Relaxed structures: R-3m NaYS2(0001) on I-42d CuGaSe2(101)

8 cells of NaYS2(0001) on 3 of CuGaSe2(101), with [1-100] along [11-1]; the film is strained by −0.9% and −3.5% in the plane and +1.7% along its normal. The learned potential PET-MAD placed the film on the substrate, for up to three pairs of terminations. DFT then relaxed up to 6 Å on each side of the interface, with the rest of the substrate held and the rest of the film rigid, and the same atoms of each slab alone.

The interface (30 Cu, 30 Ga, 24 Na, 48 S, 60 Se and 24 Y atoms), relaxed in r2SCAN+rVV10:
216
Lattice="-2.7971 6.1885 0 -13.9858 -6.1885 0 0 0 60.48" pbc="T T F"
Se -15.368 -0.883 7.648
Se -9.774 -0.883 7.648
Se -4.179 -0.883 7.648
Se -12.672 -3.274 8.659
Se -9.874 2.914 8.659
Se -4.28 2.914 8.659
Ga -14.379 0.838 8.836
Ga -8.784 0.838 8.836
Ga -3.19 0.838 8.836
Ga -11.201 -1.532 9.432
Ga -5.606 -1.532 9.432
Ga -2.809 4.657 9.432
Se -12.502 0.423 10.212
Se -6.907 0.423 10.212
Se -1.313 0.423 10.212
Cu -13.873 -3.852 10.652
Cu -11.076 2.336 10.652
Cu -5.482 2.336 10.652
Se -15.382 -2.083 11.349
Se -9.787 -2.083 11.349
Se -6.99 4.105 11.349
Cu -14.018 -0.21 11.965
Cu -8.424 -0.21 11.965
Cu -2.829 -0.21 11.965
Se -12.592 -4.522 12.583
Se -9.795 1.666 12.583
Se -4.201 1.666 12.583
Ga -11.189 -2.662 13.224
Ga -8.392 3.527 13.224
Ga -2.797 3.527 13.224
Se -12.609 -0.798 13.848
Se -7.015 -0.798 13.848
Se -4.217 5.39 13.848
Ga -13.986 -5.124 14.472
Ga -11.189 1.065 14.472
Ga -5.594 1.065 14.472
Se -9.79 -3.251 15.115
Se -6.993 2.938 15.115
Se -1.399 2.938 15.115
Cu -13.986 -1.397 15.719
Cu -8.392 -1.397 15.719
Cu -5.594 4.791 15.719
Se -15.363 0.466 16.343
Se -9.768 0.466 16.343
Se -4.174 0.466 16.343
Cu -11.189 -3.859 16.967
Cu -8.392 2.329 16.967
Cu -2.797 2.329 16.967
Se -12.587 -2.006 17.571
Se -6.993 -2.006 17.571
Se -4.196 4.183 17.571
Ga -11.189 -0.133 18.214
Ga -5.594 -0.133 18.214
Ga -2.797 6.055 18.214
Se -12.609 1.73 18.838
Se -7.014 1.73 18.838
Se -1.42 1.73 18.838
Ga -13.986 -2.595 19.462
Ga -8.392 -2.595 19.462
Ga -5.594 3.593 19.462
Se -15.384 -0.722 20.105
Se -9.79 -0.722 20.105
Se -4.196 -0.722 20.105
Cu -13.986 1.131 20.71
Cu -8.392 1.131 20.71
Cu -2.797 1.131 20.71
Se -12.566 -3.194 21.333
Se -9.768 2.994 21.333
Se -4.174 2.994 21.333
Cu -11.189 -1.331 21.957
Cu -5.594 -1.331 21.957
Cu -2.797 4.858 21.957
Se -12.587 0.523 22.562
Se -6.993 0.523 22.562
Se -1.399 0.523 22.562
Ga -13.986 -3.793 23.205
Ga -11.189 2.396 23.205
Ga -5.594 2.396 23.205
Se -15.406 -1.93 23.828
Se -9.812 -1.93 23.828
Se -7.014 4.259 23.828
Ga -13.986 -0.066 24.452
Ga -8.392 -0.066 24.452
Ga -2.797 -0.066 24.452
Se -12.587 -4.382 25.095
Se -9.79 1.806 25.095
Se -4.196 1.806 25.095
Cu -11.189 -2.529 25.7
Cu -8.392 3.66 25.7
Cu -2.797 3.66 25.7
Se -12.566 -0.665 26.323
Se -6.971 -0.665 26.323
Se -4.174 5.523 26.323
Cu -11.222 1.215 26.919
Cu -5.596 1.186 26.95
Cu -13.928 -5.025 26.99
Se -15.337 -3.155 27.53
Se -9.795 -3.126 27.543
Se -6.993 3.051 27.52
Ga -13.942 -1.302 28.216
Ga -8.364 -1.3 28.216
Ga -5.594 4.91 28.169
Se -9.809 0.591 28.734
Se -15.262 0.645 28.834
Se -4.146 0.624 28.771
Ga -8.482 2.531 29.377
Ga -2.638 2.414 29.494
Ga -10.912 -3.754 29.62
Se -4.02 4.402 30.012
Se -12.453 -1.836 30.106
Cu -5.96 0.172 30.119
Se -7.091 -1.889 30.153
Cu -11.478 0.431 30.342
Cu -0.225 0.462 30.331
Cu -5.719 3.105 30.69
Cu -13.977 -3.207 31.091
Se -7.331 1.683 31.291
Se -9.844 -4.249 31.64
Se -1.754 1.675 31.593
Na -12.873 -0.648 33.178
Na -9.287 0.877 33.247
Na -2.36 4.011 33.34
Na -5.782 2.446 33.519
Cu -9.64 -3.106 34.191
S -10.558 -1.042 34.734
S -14.067 -2.48 34.845
S -10.255 2.886 34.826
S -3.942 -1.727 34.947
S -0.424 -0.185 34.91
S -7.105 0.582 34.918
S -13.719 1.342 34.901
S -3.581 2.157 34.918
Y -11.883 -2.806 36.41
Y -8.335 -1.244 36.415
Y -15.025 -0.465 36.449
Y -4.853 0.304 36.423
Y -11.504 1.067 36.444
Y -1.359 1.847 36.39
Y -8.002 2.648 36.45
Y -4.522 4.212 36.467
S -9.639 -3.07 37.947
S -13.134 -4.588 37.977
S -6.167 -1.509 37.987
S -12.762 -0.756 37.968
S -2.648 0.075 37.999
S -9.302 0.781 37.965
S -5.808 2.355 38
S -2.274 3.902 37.993
Na -14.068 -2.552 39.769
Na -10.571 -1.005 39.769
Na -7.075 0.542 39.769
Na -13.718 1.316 39.769
Na -3.579 2.089 39.769
Na -10.222 2.863 39.769
Na -6.725 4.41 39.769
Na -3.229 5.957 39.769
S -11.855 -2.8 41.552
S -8.358 -1.252 41.552
S -15.001 -0.479 41.552
S -4.862 0.295 41.552
S -11.505 1.068 41.552
S -1.365 1.842 41.552
S -8.008 2.615 41.552
S -4.512 4.162 41.552
Y -13.137 -4.615 43.102
Y -9.64 -3.067 43.102
Y -6.144 -1.52 43.102
Y -12.787 -0.747 43.102
Y -2.647 0.027 43.102
Y -9.291 0.8 43.102
Y -5.794 2.347 43.102
Y -2.298 3.894 43.102
S -14.067 -2.562 44.653
S -10.571 -1.015 44.653
S -7.074 0.532 44.653
S -13.717 1.306 44.653
S -3.578 2.079 44.653
S -10.221 2.853 44.653
S -6.725 4.4 44.653
S -3.228 5.947 44.653
Na -11.853 -2.81 46.435
Na -8.357 -1.263 46.435
Na -15 -0.489 46.435
Na -4.861 0.284 46.435
Na -11.504 1.058 46.435
Na -1.364 1.831 46.435
Na -8.007 2.605 46.435
Na -4.511 4.152 46.435
S -13.125 -4.641 48.222
S -9.628 -3.094 48.222
S -6.132 -1.547 48.222
S -12.794 -0.734 48.227
S -2.635 0 48.222
S -9.298 0.813 48.227
S -5.801 2.36 48.227
S -2.305 3.907 48.227
Y -14.058 -2.59 49.74
Y -10.561 -1.043 49.74
Y -7.065 0.504 49.74
Y -3.568 2.051 49.74
Y -13.724 1.317 49.799
Y -10.228 2.864 49.799
Y -6.731 4.411 49.799
Y -3.235 5.959 49.799
S -11.854 -2.841 51.298
S -8.358 -1.294 51.298
S -14.992 -0.531 51.343
S -4.861 0.253 51.298
S -11.495 1.016 51.343
S -1.365 1.8 51.298
S -7.999 2.563 51.343
S -4.503 4.11 51.343
Na -12.766 -0.831 52.724
Na -9.27 0.716 52.724
Na -5.774 2.263 52.724
Na -2.277 3.81 52.724

The strained slab of R-3m NaYS2(0001) alone (24 Na, 48 S and 24 Y atoms), relaxed in r2SCAN+rVV10:
96
Lattice="-2.7971 6.1885 0 -13.9858 -6.1885 0 0 0 33.6" pbc="T T F"
Na -12.785 -0.656 7.181
Na -9.288 0.891 7.181
Na -5.792 2.439 7.182
Na -2.296 3.985 7.182
S -14.056 -2.504 8.559
S -10.559 -0.957 8.558
S -7.063 0.59 8.56
S -13.698 1.354 8.606
S -3.566 2.137 8.561
S -10.201 2.901 8.605
S -6.705 4.449 8.608
S -3.209 5.995 8.607
Y -11.826 -2.805 10.1
Y -8.33 -1.258 10.1
Y -4.833 0.289 10.102
Y -1.336 1.836 10.1
Y -14.989 -0.445 10.164
Y -11.493 1.102 10.162
Y -7.996 2.649 10.163
Y -4.5 4.196 10.164
S -13.126 -4.581 11.68
S -9.63 -3.034 11.679
S -6.134 -1.488 11.68
S -12.757 -0.755 11.676
S -2.637 0.06 11.68
S -9.261 0.792 11.676
S -5.764 2.34 11.677
S -2.267 3.887 11.677
Na -14.049 -2.547 13.464
Na -10.553 -1 13.464
Na -7.057 0.547 13.464
Na -13.7 1.321 13.464
Na -3.56 2.094 13.464
Na -10.203 2.868 13.464
Na -6.707 4.415 13.464
Na -3.21 5.962 13.464
S -11.836 -2.795 15.246
S -8.34 -1.248 15.246
S -14.983 -0.474 15.246
S -4.843 0.3 15.246
S -11.486 1.073 15.246
S -1.347 1.847 15.246
S -7.99 2.62 15.246
S -4.494 4.167 15.246
Y -13.118 -4.61 16.797
Y -9.622 -3.063 16.797
Y -6.125 -1.515 16.797
Y -12.768 -0.742 16.797
Y -2.629 0.032 16.797
Y -9.272 0.805 16.797
Y -5.776 2.352 16.797
Y -2.279 3.899 16.797
S -14.049 -2.557 18.348
S -10.552 -1.01 18.348
S -7.056 0.537 18.348
S -13.699 1.311 18.348
S -3.559 2.084 18.348
S -10.203 2.858 18.348
S -6.706 4.405 18.348
S -3.21 5.952 18.348
Na -11.835 -2.805 20.13
Na -8.338 -1.258 20.13
Na -14.982 -0.484 20.13
Na -4.842 0.289 20.13
Na -11.485 1.063 20.13
Na -1.346 1.836 20.13
Na -7.989 2.61 20.13
Na -4.493 4.157 20.13
S -13.106 -4.637 21.917
S -9.61 -3.089 21.917
S -6.114 -1.542 21.917
S -12.776 -0.729 21.922
S -2.617 0.005 21.917
S -9.279 0.818 21.922
S -5.783 2.365 21.922
S -2.287 3.912 21.922
Y -14.039 -2.585 23.435
Y -10.543 -1.038 23.435
Y -7.046 0.509 23.435
Y -3.55 2.056 23.435
Y -13.706 1.322 23.494
Y -10.209 2.869 23.494
Y -6.713 4.416 23.494
Y -3.216 5.963 23.494
S -11.836 -2.836 24.992
S -8.339 -1.289 24.992
S -14.973 -0.526 25.038
S -4.843 0.258 24.992
S -11.477 1.021 25.038
S -1.346 1.805 24.992
S -7.981 2.568 25.038
S -4.484 4.115 25.038
Na -12.748 -0.826 26.419
Na -9.252 0.721 26.419
Na -5.755 2.268 26.419
Na -2.259 3.815 26.419

The interface (30 Cu, 30 Ga, 24 Na, 48 S, 60 Se and 24 Y atoms), relaxed in r2SCAN+rVV10:
216
Lattice="-2.7971 6.1885 0 -13.9858 -6.1885 0 0 0 60.48" pbc="T T F"
Se -12.968 1.667 7.63
Se -7.374 1.667 7.63
Se -1.78 1.667 7.63
Cu -14.066 -5.806 8.32
Cu -11.269 0.382 8.32
Cu -5.675 0.382 8.32
Cu -14.308 -3.24 8.915
Cu -8.714 -3.24 8.915
Cu -5.917 2.949 8.915
Se -15.28 -0.962 9.213
Se -9.686 -0.962 9.213
Se -4.092 -0.962 9.213
Ga -13.901 1.01 9.721
Ga -8.307 1.01 9.721
Ga -2.712 1.01 9.721
Se -12.566 -3.348 10.466
Se -9.768 2.841 10.466
Se -4.174 2.84 10.466
Ga -11.184 -1.436 11.063
Ga -5.59 -1.436 11.063
Ga -2.793 4.752 11.063
Se -12.591 0.419 11.701
Se -6.996 0.419 11.701
Se -1.402 0.419 11.701
Cu -13.991 -3.923 12.305
Cu -11.194 2.265 12.305
Cu -5.6 2.265 12.305
Se -15.363 -2.063 12.928
Se -9.768 -2.063 12.928
Se -6.971 4.126 12.928
Cu -13.986 -0.2 13.552
Cu -8.392 -0.199 13.552
Cu -2.797 -0.199 13.552
Se -12.587 -4.535 14.157
Se -9.79 1.654 14.157
Se -4.196 1.654 14.157
Ga -11.189 -2.662 14.8
Ga -8.392 3.527 14.8
Ga -2.797 3.527 14.8
Se -12.609 -0.798 15.423
Se -7.015 -0.798 15.423
Se -4.217 5.39 15.423
Ga -13.986 -5.124 16.047
Ga -11.189 1.065 16.047
Ga -5.594 1.065 16.047
Se -9.79 -3.251 16.69
Se -6.993 2.938 16.69
Se -1.399 2.938 16.69
Cu -13.986 -1.397 17.295
Cu -8.392 -1.397 17.295
Cu -5.594 4.791 17.295
Se -15.363 0.466 17.919
Se -9.768 0.466 17.919
Se -4.174 0.466 17.919
Cu -11.189 -3.859 18.542
Cu -8.392 2.329 18.542
Cu -2.797 2.329 18.542
Se -12.587 -2.006 19.147
Se -6.993 -2.006 19.147
Se -4.196 4.183 19.147
Ga -11.189 -0.133 19.79
Ga -5.594 -0.133 19.79
Ga -2.797 6.055 19.79
Se -12.609 1.73 20.414
Se -7.014 1.73 20.414
Se -1.42 1.73 20.414
Ga -13.986 -2.595 21.037
Ga -8.392 -2.595 21.037
Ga -5.594 3.593 21.037
Se -15.384 -0.722 21.68
Se -9.79 -0.722 21.68
Se -4.196 -0.722 21.68
Cu -13.986 1.131 22.285
Cu -8.392 1.131 22.285
Cu -2.797 1.131 22.285
Se -12.566 -3.194 22.909
Se -9.768 2.994 22.909
Se -4.174 2.994 22.909
Cu -11.189 -1.331 23.533
Cu -5.594 -1.331 23.533
Cu -2.797 4.858 23.533
Se -12.587 0.523 24.137
Se -6.993 0.523 24.137
Se -1.399 0.523 24.137
Ga -13.986 -3.793 24.78
Ga -11.189 2.396 24.78
Ga -5.594 2.396 24.78
Se -15.406 -1.93 25.404
Se -9.812 -1.93 25.404
Se -7.014 4.259 25.404
Ga -13.986 -0.066 26.028
Ga -8.392 -0.066 26.028
Ga -2.797 -0.066 26.028
Se -12.605 -4.402 26.682
Se -9.784 1.793 26.674
Se -4.184 1.805 26.683
Cu -11.21 -2.54 27.299
Cu -8.388 3.652 27.284
Cu -2.795 3.676 27.303
Se -12.591 -0.671 27.911
Se -6.941 -0.635 27.867
Se -4.189 5.536 27.925
Cu -13.905 -5.041 28.624
Cu -11.047 1.056 28.591
Cu -5.468 1.14 28.623
Se -9.642 -3.19 28.977
Se -15.319 -3.137 29.102
Se -6.901 3.033 29.05
Ga -8.407 -1.188 29.702
Ga -13.977 -1.199 29.858
Ga -2.767 -1.218 29.863
Ga -11.595 -3.514 30.242
Ga -8.75 2.521 30.415
Ga -3.184 2.652 30.524
Se -9.881 0.48 30.594
Se -4.251 0.539 30.608
Se -15.438 0.577 30.584
Se -7.046 -1.928 31.496
Se -12.499 -1.859 31.6
Se -4.33 4.233 31.75
Na -12.507 -4.127 33.593
Na -8.956 -2.553 33.599
Na -5.403 -0.893 33.601
Na -1.937 0.54 33.586
S -13.726 -5.947 35.021
S -10.239 -4.393 34.98
S -6.708 -2.821 35.023
S -3.223 -1.283 35.018
S -9.873 -0.518 35.029
S -2.876 2.577 35.001
S -13.375 -2.067 35.059
S -6.381 1.056 35.052
Y -10.793 1.515 36.529
Y -14.658 -3.872 36.593
Y -11.158 -2.318 36.583
Y -7.666 -0.767 36.585
Y -14.291 -0.035 36.554
Y -4.172 0.782 36.59
Y -7.305 3.066 36.564
Y -3.802 4.602 36.553
S -12.427 -4.171 38.119
S -8.932 -2.627 38.113
S -15.59 -1.827 38.123
S -5.434 -1.064 38.127
S -12.088 -0.269 38.116
S -1.94 0.47 38.12
S -8.602 1.274 38.124
S -5.092 2.822 38.128
Na -13.716 -5.971 39.908
Na -10.219 -4.424 39.908
Na -6.723 -2.877 39.908
Na -13.366 -2.103 39.908
Na -3.226 -1.329 39.908
Na -9.87 -0.556 39.908
Na -6.373 0.991 39.908
Na -2.877 2.538 39.908
S -14.649 -3.898 41.69
S -11.153 -2.351 41.69
S -7.656 -0.804 41.69
S -14.3 -0.03 41.69
S -4.16 0.743 41.69
S -10.803 1.517 41.69
S -7.307 3.064 41.69
S -3.81 4.611 41.69
Y -12.435 -4.166 43.241
Y -8.938 -2.619 43.241
Y -15.582 -1.845 43.241
Y -5.442 -1.071 43.241
Y -12.085 -0.298 43.241
Y -1.946 0.476 43.241
Y -8.589 1.249 43.241
Y -5.092 2.796 43.241
S -13.715 -5.981 44.791
S -10.219 -4.434 44.791
S -6.722 -2.887 44.791
S -13.365 -2.113 44.791
S -3.226 -1.34 44.791
S -9.869 -0.566 44.791
S -6.372 0.981 44.791
S -2.876 2.528 44.791
Na -14.648 -3.908 46.573
Na -11.152 -2.361 46.573
Na -7.655 -0.814 46.573
Na -14.299 -0.04 46.573
Na -4.159 0.733 46.573
Na -10.802 1.507 46.573
Na -7.306 3.054 46.573
Na -3.809 4.601 46.573
S -12.442 -4.153 48.365
S -8.946 -2.606 48.365
S -15.57 -1.872 48.36
S -5.449 -1.058 48.365
S -12.073 -0.325 48.36
S -1.953 0.489 48.365
S -8.577 1.222 48.36
S -5.081 2.769 48.36
Y -13.706 -6.009 49.879
Y -10.209 -4.461 49.879
Y -6.713 -2.914 49.879
Y -13.372 -2.102 49.938
Y -3.216 -1.367 49.879
Y -9.876 -0.554 49.938
Y -6.379 0.993 49.938
Y -2.883 2.54 49.938
S -14.299 -0.071 51.436
S -10.803 1.476 51.436
S -7.306 3.023 51.436
S -3.81 4.57 51.436
S -14.64 -3.95 51.482
S -11.143 -2.403 51.482
S -7.647 -0.856 51.482
S -4.15 0.691 51.482
Na -12.414 -4.25 52.863
Na -8.918 -2.703 52.863
Na -5.422 -1.155 52.863
Na -1.925 0.392 52.863
